Relaxed structures from a DFT study of atomic F adsorbed on bare β-Mo2N(001)

They can include metastable forms and reference structures, such as a clean host or a free molecule. Learned potentials proposed many of the starting structures, and made any amorphous part.

A slab (FMo64N32), relaxed in r2SCAN+rVV10 with the first 48 atoms held:
97
Lattice="12.0144 0 0 0 12.0144 0 0 0 23" pbc="T T F"
Mo 3.004 0 5
Mo 9.011 0 5
Mo 0 3.004 5
Mo 6.007 3.004 5
Mo 3.004 6.007 5
Mo 9.011 6.007 5
Mo 0 9.011 5
Mo 6.007 9.011 5
N 4.505 1.502 5.111
N 10.513 1.502 5.111
N 1.502 4.505 5.111
N 7.509 4.505 5.111
N 4.505 7.509 5.111
N 10.513 7.509 5.111
N 1.502 10.513 5.111
N 7.509 10.513 5.111
Mo 0 0 5.221
Mo 6.007 0 5.221
Mo 3.004 3.004 5.221
Mo 9.011 3.004 5.221
Mo 0 6.007 5.221
Mo 6.007 6.007 5.221
Mo 3.004 9.011 5.221
Mo 9.011 9.011 5.221
Mo 1.502 1.502 6.975
Mo 7.509 1.502 6.975
Mo 4.505 4.505 6.975
Mo 10.513 4.505 6.975
Mo 1.502 7.509 6.975
Mo 7.509 7.509 6.975
Mo 4.505 10.513 6.975
Mo 10.513 10.513 6.975
N 3.004 0 7.085
N 9.011 0 7.085
N 0 3.004 7.085
N 6.007 3.004 7.085
N 3.004 6.007 7.085
N 9.011 6.007 7.085
N 0 9.011 7.085
N 6.007 9.011 7.085
Mo 4.505 1.502 7.196
Mo 10.513 1.502 7.196
Mo 1.502 4.505 7.196
Mo 7.509 4.505 7.196
Mo 4.505 7.509 7.196
Mo 10.513 7.509 7.196
Mo 1.502 10.513 7.196
Mo 7.509 10.513 7.196
Mo 0.036 0.025 9.06
Mo 2.842 0.143 9.142
N 7.51 1.496 9.075
Mo 2.981 2.971 9.087
N 4.475 4.475 9.068
N 10.53 4.491 9.059
N 1.5 7.52 9.077
N 7.493 7.51 9.08
N 10.54 10.535 9.051
N 4.43 10.59 9.122
Mo 8.996 3.02 9.158
Mo 5.986 5.984 9.182
Mo 11.992 6.027 9.16
Mo 3.003 9.027 9.203
Mo 9.033 9.027 9.179
Mo 6.002 12.008 9.196
Mo 0.048 2.951 9.255
Mo 6.022 3.011 9.291
Mo 2.993 6.004 9.289
Mo 9.013 6.018 9.287
Mo 6.001 9.023 9.283
Mo 11.977 9.004 9.307
Mo 9.024 11.991 9.306
Mo 10.552 1.533 10.903
Mo 1.486 4.493 10.917
Mo 1.512 1.498 10.987
Mo 4.504 1.507 11.007
Mo 7.521 4.497 10.952
Mo 10.519 4.492 11.035
Mo 4.502 7.536 10.971
Mo 10.501 7.486 10.954
Mo 1.508 10.538 10.992
Mo 7.46 10.495 10.97
N 11.973 0.021 11.148
Mo 7.47 1.514 11.061
Mo 4.559 4.524 11.056
Mo 1.498 7.517 11.062
Mo 7.488 7.503 11.055
Mo 4.609 10.384 11.118
N 2.978 3.056 11.213
Mo 10.455 10.449 11.155
N 3.044 11.99 11.19
N 9.009 3.004 11.334
N 12.001 6.005 11.345
N 8.966 8.965 11.341
N 6.02 6.018 11.364
N 2.989 8.961 11.392
N 6.047 12.011 11.38
F 10.552 10.559 13.066

A slab (FMo64N32), relaxed in r2SCAN+rVV10 with the first 48 atoms held:
97
Lattice="12.0144 0 0 0 12.0144 0 0 0 23" pbc="T T F"
Mo 3.004 0 5
Mo 9.011 0 5
Mo 0 3.004 5
Mo 6.007 3.004 5
Mo 3.004 6.007 5
Mo 9.011 6.007 5
Mo 0 9.011 5
Mo 6.007 9.011 5
N 4.505 1.502 5.111
N 10.513 1.502 5.111
N 1.502 4.505 5.111
N 7.509 4.505 5.111
N 4.505 7.509 5.111
N 10.513 7.509 5.111
N 1.502 10.513 5.111
N 7.509 10.513 5.111
Mo 0 0 5.221
Mo 6.007 0 5.221
Mo 3.004 3.004 5.221
Mo 9.011 3.004 5.221
Mo 0 6.007 5.221
Mo 6.007 6.007 5.221
Mo 3.004 9.011 5.221
Mo 9.011 9.011 5.221
Mo 1.502 1.502 6.975
Mo 7.509 1.502 6.975
Mo 4.505 4.505 6.975
Mo 10.513 4.505 6.975
Mo 1.502 7.509 6.975
Mo 7.509 7.509 6.975
Mo 4.505 10.513 6.975
Mo 10.513 10.513 6.975
N 3.004 0 7.085
N 9.011 0 7.085
N 0 3.004 7.085
N 6.007 3.004 7.085
N 3.004 6.007 7.085
N 9.011 6.007 7.085
N 0 9.011 7.085
N 6.007 9.011 7.085
Mo 4.505 1.502 7.196
Mo 10.513 1.502 7.196
Mo 1.502 4.505 7.196
Mo 7.509 4.505 7.196
Mo 4.505 7.509 7.196
Mo 10.513 7.509 7.196
Mo 1.502 10.513 7.196
Mo 7.509 10.513 7.196
N 10.512 10.513 9.039
N 1.503 1.503 9.071
N 7.512 1.499 9.082
N 4.505 4.505 9.085
N 10.513 4.505 9.079
N 1.499 7.512 9.082
N 7.508 7.507 9.071
N 4.506 10.513 9.079
Mo 12.003 12.002 9.148
Mo 6.011 0 9.188
Mo 3.002 3.002 9.187
Mo 9.01 3.001 9.188
Mo 0.001 6.011 9.188
Mo 6.008 6.008 9.187
Mo 3.001 9.009 9.188
Mo 9.024 9.023 9.151
Mo 6.01 3.002 9.309
Mo 12.009 2.999 9.305
Mo 3.002 6.009 9.309
Mo 9.016 6.011 9.304
Mo 6.011 9.016 9.304
Mo 11.998 9.027 9.324
Mo 2.999 12.008 9.304
Mo 9.027 11.998 9.325
Mo 4.516 1.5 10.967
Mo 10.534 1.522 10.962
Mo 1.5 4.516 10.967
Mo 7.512 4.495 10.968
Mo 4.495 7.511 10.968
Mo 10.493 7.489 10.961
Mo 1.522 10.534 10.961
Mo 7.489 10.493 10.961
Mo 1.534 1.533 11.059
Mo 7.509 1.501 11.069
Mo 4.506 4.506 11.071
Mo 10.513 4.504 11.067
Mo 1.502 7.509 11.069
Mo 7.479 7.478 11.058
Mo 4.504 10.513 11.067
Mo 10.51 10.51 11.165
N 0.02 0.02 11.277
N 8.989 8.988 11.283
N 3.015 3.014 11.376
N 9.012 3.001 11.374
N 5.998 5.998 11.377
N 12.013 6.009 11.373
N 3.001 9.013 11.373
N 6.009 12.012 11.374
F 10.514 10.513 13.08

A slab (FMo64N32), relaxed in r2SCAN+rVV10 with the first 48 atoms held:
97
Lattice="12.0144 0 0 0 12.0144 0 0 0 23" pbc="T T F"
Mo 3.004 0 5
Mo 9.011 0 5
Mo 0 3.004 5
Mo 6.007 3.004 5
Mo 3.004 6.007 5
Mo 9.011 6.007 5
Mo 0 9.011 5
Mo 6.007 9.011 5
N 4.505 1.502 5.111
N 10.513 1.502 5.111
N 1.502 4.505 5.111
N 7.509 4.505 5.111
N 4.505 7.509 5.111
N 10.513 7.509 5.111
N 1.502 10.513 5.111
N 7.509 10.513 5.111
Mo 0 0 5.221
Mo 6.007 0 5.221
Mo 3.004 3.004 5.221
Mo 9.011 3.004 5.221
Mo 0 6.007 5.221
Mo 6.007 6.007 5.221
Mo 3.004 9.011 5.221
Mo 9.011 9.011 5.221
Mo 1.502 1.502 6.975
Mo 7.509 1.502 6.975
Mo 4.505 4.505 6.975
Mo 10.513 4.505 6.975
Mo 1.502 7.509 6.975
Mo 7.509 7.509 6.975
Mo 4.505 10.513 6.975
Mo 10.513 10.513 6.975
N 3.004 0 7.085
N 9.011 0 7.085
N 0 3.004 7.085
N 6.007 3.004 7.085
N 3.004 6.007 7.085
N 9.011 6.007 7.085
N 0 9.011 7.085
N 6.007 9.011 7.085
Mo 4.505 1.502 7.196
Mo 10.513 1.502 7.196
Mo 1.502 4.505 7.196
Mo 7.509 4.505 7.196
Mo 4.505 7.509 7.196
Mo 10.513 7.509 7.196
Mo 1.502 10.513 7.196
Mo 7.509 10.513 7.196
N 7.51 7.51 9.039
N 1.5 1.501 9.085
N 7.509 1.502 9.079
N 4.504 4.504 9.073
N 10.509 4.509 9.082
N 1.502 7.509 9.079
Mo 9 9 9.143
N 4.508 10.51 9.082
N 10.514 10.514 9.07
Mo 3.004 3.004 9.187
Mo 9.011 3.007 9.188
Mo 6.021 6.021 9.156
Mo 12.012 6.006 9.188
Mo 3.007 9.011 9.188
Mo 6.006 12.012 9.188
Mo 12.012 12.012 9.188
Mo 3.006 -0.001 9.309
Mo -0.001 3.006 9.309
Mo 6.012 3.008 9.305
Mo 3.008 6.012 9.305
Mo 8.994 6.023 9.324
Mo 6.023 8.994 9.325
Mo 12.01 9.005 9.304
Mo 9.005 12.01 9.304
Mo 4.508 1.492 10.968
Mo 10.511 1.513 10.967
Mo 1.492 4.508 10.968
Mo 7.49 4.484 10.962
Mo 4.485 7.49 10.962
Mo 10.532 7.531 10.961
Mo 1.513 10.511 10.967
Mo 7.531 10.531 10.961
Mo 1.503 1.504 11.071
Mo 7.51 1.499 11.067
Mo 4.475 4.476 11.059
Mo 10.512 4.505 11.069
Mo 1.499 7.51 11.067
Mo 4.505 10.513 11.069
Mo 10.546 10.546 11.058
Mo 7.5 7.5 11.165
N 5.983 5.982 11.29
N 9.029 9.029 11.269
N 0.011 0.011 11.376
N 2.995 2.995 11.376
N 9.009 3.005 11.373
N 12.012 6.009 11.373
N 3.005 9.009 11.373
N 6.009 12.012 11.373
F 7.512 7.51 13.08

A slab (FMo64N32), relaxed in rev-vdW-DF2 with the first 48 atoms held:
97
Lattice="12.0456 0 0 0 12.0456 0 0 0 23.0598" pbc="T T F"
Mo 3.012 0 5.013
Mo 9.034 0 5.013
Mo 0 3.012 5.013
Mo 6.023 3.012 5.013
Mo 3.012 6.023 5.013
Mo 9.034 6.023 5.013
Mo 0 9.034 5.013
Mo 6.023 9.034 5.013
N 4.517 1.506 5.124
N 10.54 1.506 5.124
N 1.506 4.517 5.124
N 7.529 4.517 5.124
N 4.517 7.529 5.124
N 10.54 7.529 5.124
N 1.506 10.54 5.124
N 7.529 10.54 5.124
Mo 0 0 5.235
Mo 6.023 0 5.235
Mo 3.012 3.012 5.235
Mo 9.034 3.012 5.235
Mo 0 6.023 5.235
Mo 6.023 6.023 5.235
Mo 3.012 9.034 5.235
Mo 9.034 9.034 5.235
Mo 1.506 1.506 6.993
Mo 7.529 1.506 6.993
Mo 4.517 4.517 6.993
Mo 10.54 4.517 6.993
Mo 1.506 7.529 6.993
Mo 7.529 7.529 6.993
Mo 4.517 10.54 6.993
Mo 10.54 10.54 6.993
N 3.012 0 7.103
N 9.034 0 7.103
N 0 3.012 7.103
N 6.023 3.012 7.103
N 3.012 6.023 7.103
N 9.034 6.023 7.103
N 0 9.034 7.103
N 6.023 9.034 7.103
Mo 4.517 1.506 7.215
Mo 10.54 1.506 7.215
Mo 1.506 4.517 7.215
Mo 7.529 4.517 7.215
Mo 4.517 7.529 7.215
Mo 10.54 7.529 7.215
Mo 1.506 10.54 7.215
Mo 7.529 10.54 7.215
Mo 0.032 0.017 9.092
N 7.528 1.497 9.102
Mo 2.997 2.984 9.117
N 4.492 4.492 9.094
N 10.556 4.502 9.087
N 1.504 7.54 9.104
N 7.51 7.533 9.104
N 4.439 10.618 9.14
N 10.563 10.558 9.075
Mo 2.854 0.147 9.162
Mo 9.02 3.022 9.186
Mo 6.005 6.007 9.205
Mo 12.03 6.042 9.188
Mo 9.049 9.05 9.197
Mo 3.011 9.051 9.225
Mo 6.014 12.04 9.219
Mo 0.048 2.96 9.28
Mo 6.028 3.009 9.315
Mo 3.003 6.024 9.311
Mo 9.036 6.03 9.308
Mo 6.013 9.05 9.308
Mo 12.02 9.039 9.33
Mo 9.044 12.025 9.326
Mo 10.575 1.536 10.945
Mo 1.516 1.505 11.03
Mo 1.487 4.505 10.959
Mo 7.535 4.51 10.99
Mo 4.514 7.547 11.011
Mo 10.525 7.508 10.99
Mo 7.489 10.519 11.009
Mo 1.52 10.568 11.043
Mo 4.51 1.505 11.059
Mo 7.508 1.518 11.096
Mo 4.559 4.535 11.089
Mo 10.544 4.509 11.07
Mo 1.499 7.532 11.097
Mo 7.508 7.519 11.089
Mo 4.602 10.441 11.147
N 12.008 0.025 11.181
N 2.987 3.063 11.242
Mo 10.497 10.491 11.189
N 3.047 12.026 11.209
N 9.037 3.017 11.361
N 6.032 6.029 11.385
N 12.031 6.02 11.367
N 3.002 8.983 11.409
N 8.998 8.996 11.35
N 6.071 12.044 11.4
F 10.585 10.58 13.109

A slab (FMo64N32), relaxed in vdW-DF2 with the first 48 atoms held:
97
Lattice="12.3616 0 0 0 12.3616 0 0 0 23.6647" pbc="T T F"
Mo 3.091 0 5.145
Mo 9.271 0 5.145
Mo 0 3.091 5.145
Mo 6.181 3.091 5.145
Mo 3.091 6.181 5.145
Mo 9.271 6.181 5.145
Mo 0 9.271 5.145
Mo 6.181 9.271 5.145
N 4.635 1.545 5.259
N 10.817 1.545 5.259
N 1.545 4.635 5.259
N 7.726 4.635 5.259
N 4.635 7.726 5.259
N 10.817 7.726 5.259
N 1.545 10.817 5.259
N 7.726 10.817 5.259
Mo 0 0 5.372
Mo 6.181 0 5.372
Mo 3.091 3.091 5.372
Mo 9.271 3.091 5.372
Mo 0 6.181 5.372
Mo 6.181 6.181 5.372
Mo 3.091 9.271 5.372
Mo 9.271 9.271 5.372
Mo 1.545 1.545 7.177
Mo 7.726 1.545 7.177
Mo 4.635 4.635 7.177
Mo 10.817 4.635 7.177
Mo 1.545 7.726 7.177
Mo 7.726 7.726 7.177
Mo 4.635 10.817 7.177
Mo 10.817 10.817 7.177
N 3.091 0 7.29
N 9.271 0 7.29
N 0 3.091 7.29
N 6.181 3.091 7.29
N 3.091 6.181 7.29
N 9.271 6.181 7.29
N 0 9.271 7.29
N 6.181 9.271 7.29
Mo 4.635 1.545 7.404
Mo 10.817 1.545 7.404
Mo 1.545 4.635 7.404
Mo 7.726 4.635 7.404
Mo 4.635 7.726 7.404
Mo 10.817 7.726 7.404
Mo 1.545 10.817 7.404
Mo 7.726 10.817 7.404
Mo 0.047 0.03 9.317
N 4.604 4.607 9.345
N 10.821 4.633 9.333
N 10.846 10.84 9.334
Mo 2.891 0.183 9.396
N 7.728 1.535 9.352
Mo 3.07 3.057 9.351
Mo 9.251 3.109 9.432
Mo 12.336 6.207 9.433
N 1.544 7.74 9.358
N 7.708 7.728 9.361
N 4.565 10.889 9.392
Mo 6.158 6.158 9.457
Mo 3.101 9.292 9.479
Mo 9.287 9.286 9.454
Mo 6.176 12.342 9.464
Mo 0.063 3.024 9.559
Mo 6.188 3.088 9.598
Mo 3.083 6.188 9.595
Mo 9.272 6.189 9.594
Mo 6.171 9.283 9.594
Mo 12.32 9.269 9.617
Mo 9.271 12.319 9.613
Mo 10.867 1.573 11.238
Mo 1.537 1.567 11.314
Mo 1.531 4.622 11.26
Mo 7.741 4.622 11.295
Mo 4.633 7.75 11.319
Mo 10.809 7.697 11.299
Mo 7.67 10.795 11.321
Mo 1.548 10.857 11.342
Mo 4.632 1.552 11.362
Mo 7.693 1.559 11.397
Mo 10.827 4.614 11.367
Mo 4.696 4.659 11.394
Mo 1.538 7.744 11.402
Mo 7.703 7.705 11.398
N 12.319 0.022 11.452
N 3.062 3.148 11.527
Mo 4.725 10.687 11.459
Mo 10.732 10.732 11.5
N 3.131 12.338 11.45
N 9.274 3.09 11.656
N 6.193 6.185 11.698
N 12.347 6.175 11.664
N 3.076 9.213 11.718
N 9.212 9.207 11.67
N 6.226 12.359 11.694
F 10.829 10.873 13.455

A slab (FMo64N32), relaxed in RPBE with the first 48 atoms held:
97
Lattice="12.137 0 0 0 12.137 0 0 0 23.2346" pbc="T T F"
Mo 3.035 0 5.051
Mo 9.103 0 5.051
Mo 0 3.035 5.051
Mo 6.068 3.035 5.051
Mo 3.035 6.068 5.051
Mo 9.103 6.068 5.051
Mo 0 9.103 5.051
Mo 6.068 9.103 5.051
N 4.551 1.517 5.163
N 10.62 1.517 5.163
N 1.517 4.551 5.163
N 7.586 4.551 5.163
N 4.551 7.586 5.163
N 10.62 7.586 5.163
N 1.517 10.62 5.163
N 7.586 10.62 5.163
Mo 0 0 5.274
Mo 6.068 0 5.274
Mo 3.035 3.035 5.274
Mo 9.103 3.035 5.274
Mo 0 6.068 5.274
Mo 6.068 6.068 5.274
Mo 3.035 9.103 5.274
Mo 9.103 9.103 5.274
Mo 1.517 1.517 7.046
Mo 7.586 1.517 7.046
Mo 4.551 4.551 7.046
Mo 10.62 4.551 7.046
Mo 1.517 7.586 7.046
Mo 7.586 7.586 7.046
Mo 4.551 10.62 7.046
Mo 10.62 10.62 7.046
N 3.035 0 7.157
N 9.103 0 7.157
N 0 3.035 7.157
N 6.068 3.035 7.157
N 3.035 6.068 7.157
N 9.103 6.068 7.157
N 0 9.103 7.157
N 6.068 9.103 7.157
Mo 4.551 1.517 7.269
Mo 10.62 1.517 7.269
Mo 1.517 4.551 7.269
Mo 7.586 4.551 7.269
Mo 4.551 7.586 7.269
Mo 10.62 7.586 7.269
Mo 1.517 10.62 7.269
Mo 7.586 10.62 7.269
N 10.638 10.635 9.148
Mo 0.026 0.013 9.175
Mo 2.878 0.144 9.237
N 7.584 1.509 9.175
Mo 3.024 3.013 9.202
N 4.529 4.529 9.166
N 10.633 4.54 9.158
N 1.515 7.598 9.176
N 7.567 7.589 9.177
N 4.478 10.693 9.215
Mo 9.087 3.049 9.272
Mo 6.049 6.05 9.29
Mo 12.117 6.09 9.273
Mo 3.034 9.118 9.312
Mo 9.123 9.121 9.289
Mo 6.063 12.13 9.307
Mo 0.046 2.985 9.352
Mo 6.081 3.038 9.387
Mo 3.023 6.07 9.384
Mo 9.103 6.077 9.381
Mo 6.06 9.115 9.38
Mo 12.104 9.102 9.405
Mo 9.114 12.116 9.402
Mo 10.658 1.551 11.024
Mo 1.497 4.538 11.04
Mo 1.532 1.515 11.103
Mo 4.539 1.515 11.135
Mo 7.594 4.543 11.074
Mo 10.625 4.541 11.146
Mo 4.546 7.608 11.093
Mo 10.608 7.561 11.075
Mo 7.539 10.602 11.092
Mo 1.536 10.655 11.119
Mo 7.56 1.531 11.173
Mo 4.598 4.573 11.167
Mo 1.512 7.589 11.174
Mo 7.567 7.578 11.166
Mo 4.634 10.521 11.22
N 12.097 0.031 11.274
N 3.007 3.093 11.344
Mo 10.568 10.562 11.279
N 3.063 12.127 11.31
N 6.121 0.002 11.509
N 9.105 3.041 11.466
N 6.081 6.077 11.489
N 12.122 6.065 11.473
N 3.022 9.046 11.516
N 9.061 9.058 11.457
F 10.658 10.659 13.219
